Relaxed surfaces of KB5C (P4mm)

Miller indices refer to the conventional cell with roughly a = 4.2 Å, c = 4.0 Å. A slab's termination, or an adsorbate's site, needn't be the most stable one. Unless it was free, the lattice is the bulk crystal's, which may come from another functional.

A (111) slab (25 B, 5 C and 5 K atoms), relaxed in r2SCAN with the first 13 atoms held:
35
Lattice="5.7754 0 0 2.7142 5.0979 0 0 0 26.074" pbc="T T F"
B 4.079 2.449 11.12
B 3.231 0.918 11.162
B 2.329 2.421 11.162
C 2.463 1.479 12.535
B 4.133 1.46 12.563
B 3.231 2.962 12.563
K 6.127 3.679 13.043
B 1.365 0.82 13.497
B 5.39 0.791 13.539
B 3.231 4.386 13.539
B 6.292 1.332 14.94
B 4.133 4.928 14.94
C 8.238 4.947 14.912
K 3.068 1.842 7.876
B 5.894 1.05 8.111
B 3.697 4.709 8.111
C 8.011 4.81 8.083
B 5.961 2.567 8.768
B 5.067 4.055 8.768
B 6.807 4.087 8.766
C 5.188 3.115 10.178
B 6.85 3.082 10.194
B 5.94 4.598 10.194
K 0.358 0.215 10.793
K 3.389 2.035 15.303
B 6.307 2.752 15.913
B 5.394 4.274 15.913
B 7.145 4.29 15.868
C 5.501 3.303 17.276
B 7.211 3.336 17.337
B 6.333 4.797 17.337
B 4.317 2.592 17.916
B 3.426 1.17 18.09
B 2.643 2.474 18.09
K 0.628 0.377 18.489

A (100) slab (40 B, 8 C and 8 K atoms), relaxed in r2SCAN:
56
Lattice="5.7754 0 0 0.3471 5.7649 0 0 0 32.3788" pbc="T T F"
K 0.366 5.745 7.516
B 0.179 2.877 8.735
B 3.239 5.759 8.735
B 3.814 0.847 9.871
B 2.044 0.91 9.913
B 5.048 2.009 9.871
C 0.961 2.054 9.925
B 1.105 3.724 9.877
B 5.091 3.78 9.913
B 2.339 4.886 9.877
C 4.014 4.929 9.925
B 0.176 2.877 11.116
B 3.24 5.762 11.116
K 5.769 0.007 11.976
K 3.055 2.889 11.975
B 2.884 0.005 12.854
B 5.944 2.886 12.854
B 2.037 0.904 14.09
B 3.789 0.852 14.087
B 5.044 2.034 14.087
C 0.94 2.069 14.09
B 1.075 3.734 14.086
B 5.098 3.786 14.09
B 2.33 4.917 14.086
C 4.001 4.951 14.09
B 2.885 0.002 15.326
B 5.947 2.885 15.326
K 5.764 0.012 16.189
K 3.05 2.894 16.189
B 2.885 0.002 17.053
B 5.947 2.885 17.053
B 2.037 0.904 18.289
B 3.789 0.852 18.293
B 5.045 2.034 18.293
C 0.94 2.069 18.289
B 1.075 3.735 18.292
B 5.098 3.786 18.289
B 2.33 4.917 18.292
C 4.001 4.951 18.289
B 2.882 0.004 19.525
B 5.946 2.888 19.525
K 5.769 0.007 20.404
K 3.055 2.889 20.403
B 0.178 2.879 21.263
B 3.238 5.76 21.263
B 3.819 0.841 22.501
B 2.03 0.897 22.466
C 0.953 2.046 22.453
B 5.053 2.004 22.501
B 1.1 3.729 22.508
B 5.105 3.792 22.466
B 2.334 4.891 22.508
C 4.023 4.937 22.453
B 0.178 2.877 23.644
B 3.24 5.76 23.644
K 3.08 2.863 24.862

A (001) slab (20 B, 4 C and 4 K atoms), relaxed in r2SCAN with the first 12 atoms held:
28
Lattice="4.2047 0 0 0 4.2047 0 0 0 30.6413" pbc="T T F"
B 2.102 0.863 12.976
B 0.863 2.102 12.976
B 3.342 2.102 12.976
B 2.102 3.342 12.976
C 2.102 2.102 14.096
K 0 0 14.943
B 2.102 2.102 15.698
B 2.102 0.863 16.935
B 0.863 2.102 16.935
B 3.342 2.102 16.935
B 2.102 3.342 16.935
C 2.102 2.102 18.055
B 2.102 2.102 7.978
B 2.102 0.835 9.044
B 0.835 2.102 9.044
B 3.37 2.102 9.044
B 2.102 3.37 9.044
C 2.102 2.102 10.122
K 0 0 11.011
B 2.102 2.102 11.751
K 0 0 18.946
B 2.102 2.102 19.673
B 2.102 0.861 20.921
B 0.861 2.102 20.921
B 3.344 2.102 20.921
B 2.102 3.344 20.921
C 2.102 2.102 22.054
K 0 0 23.014

A (101) slab (40 B, 8 C and 8 K atoms), relaxed in r2SCAN with the first 22 atoms held:
56
Lattice="5.7754 0 0 0 8.4094 0 0 0 27.0992" pbc="T T F"
C 0.598 2.102 11.487
B 4.703 2.102 11.521
C 0.598 6.307 11.487
B 4.703 6.307 11.521
B 1.696 2.102 12.654
B 3.447 2.102 12.705
B 1.696 6.307 12.654
B 3.447 6.307 12.705
K 5.423 0 13.545
K 5.423 4.205 13.545
B 2.544 0.863 13.554
B 2.544 3.342 13.554
B 2.544 5.068 13.554
B 2.544 7.546 13.554
B 1.642 2.102 14.404
C 3.312 2.102 14.37
B 1.642 6.307 14.404
C 3.312 6.307 14.37
B 4.411 2.102 15.536
B 4.411 6.307 15.536
B 0.385 2.102 15.587
B 0.385 6.307 15.587
K 5.76 0 7.562
B 2.965 0.801 8.01
B 2.965 7.609 8.01
C 3.514 1.919 8.828
C 3.514 6.491 8.828
B 2.066 1.951 8.865
B 2.066 6.458 8.865
B 0.689 2.096 9.791
B 4.748 2.091 9.777
B 0.689 6.313 9.791
B 4.748 6.318 9.777
K 2.726 4.205 10.531
B 5.611 0.858 10.676
B 5.608 3.346 10.659
B 5.608 5.063 10.659
B 5.611 7.551 10.676
K 2.702 0 10.835
K 2.4 4.205 16.264
B 5.263 0.856 16.449
B 5.245 3.351 16.434
B 5.245 5.058 16.434
B 5.263 7.553 16.449
K 2.385 0 16.501
C 0.25 2.13 17.254
B 4.378 2.096 17.315
C 0.25 6.28 17.254
B 4.378 6.313 17.315
B 1.514 2.212 18.117
B 1.514 6.197 18.117
B 3.042 2.196 18.33
B 3.042 6.214 18.33
B 2.295 3.429 19.099
B 2.295 4.981 19.099
K 5.111 4.205 19.671
